Relaxed surfaces of ZrSiO4 (I41/amd)

Miller indices refer to the conventional cell with roughly a = 6.6 Å, c = 6.0 Å. A slab's termination, or an adsorbate's site, needn't be the most stable one. Unless it was free, the lattice is the bulk crystal's, which may come from another functional.

A (100) slab (48 O, 12 Si and 12 Zr atoms), relaxed in r2SCAN with the first 24 atoms held:
72
Lattice="5.9887 0 0 0 6.6236 0 0 0 33.9968" pbc="T T F"
O 0.324 1.656 14.124
O 5.665 4.968 14.124
O 4.168 0.437 15.342
Zr 2.246 1.656 15.342
Si 5.24 1.656 15.342
O 4.168 2.875 15.342
O 1.821 3.749 15.342
Si 0.749 4.968 15.342
Zr 3.743 4.968 15.342
O 1.821 6.187 15.342
O 0.324 1.656 16.561
O 5.665 4.968 16.561
O 2.67 1.656 17.435
O 3.318 4.968 17.435
O 4.816 0.437 18.654
Zr 0.749 1.656 18.654
Si 3.743 1.656 18.654
O 4.816 2.875 18.654
O 1.173 3.749 18.654
Si 2.246 4.968 18.654
Zr 5.24 4.968 18.654
O 1.173 6.187 18.654
O 2.67 1.656 19.873
O 3.318 4.968 19.873
O 0.495 1.656 7.556
O 5.494 4.968 7.556
O 4.131 0.467 8.594
Si 5.27 1.656 8.612
O 4.131 2.845 8.594
O 1.858 3.778 8.594
Si 0.719 4.968 8.612
O 1.858 6.157 8.594
Zr 2.178 1.656 8.768
Zr 3.811 4.968 8.768
O 0.259 1.656 9.958
O 5.73 4.968 9.958
O 2.645 1.656 10.814
O 3.343 4.968 10.814
O 4.803 0.434 12.033
Zr 0.728 1.656 12.029
Si 3.734 1.656 12.032
O 4.803 2.878 12.033
O 1.186 3.746 12.033
Si 2.255 4.968 12.032
Zr 5.261 4.968 12.029
O 1.186 6.19 12.033
O 2.665 1.656 13.249
O 3.323 4.968 13.249
O 0.329 1.656 20.747
O 5.66 4.968 20.747
O 4.18 0.434 21.964
Zr 2.267 1.656 21.968
Si 5.249 1.656 21.965
O 4.18 2.878 21.964
O 1.809 3.746 21.964
Si 0.739 4.968 21.965
Zr 3.722 4.968 21.968
O 1.809 6.19 21.964
O 0.349 1.656 23.183
O 5.64 4.968 23.183
O 2.736 1.656 24.039
O 3.253 4.968 24.039
Zr 0.816 1.656 25.229
Zr 5.173 4.968 25.229
O 4.852 0.467 25.402
Si 3.713 1.656 25.384
O 4.852 2.845 25.402
O 1.137 3.778 25.402
Si 2.275 4.968 25.384
O 1.137 6.157 25.402
O 2.5 1.656 26.441
O 3.489 4.968 26.441
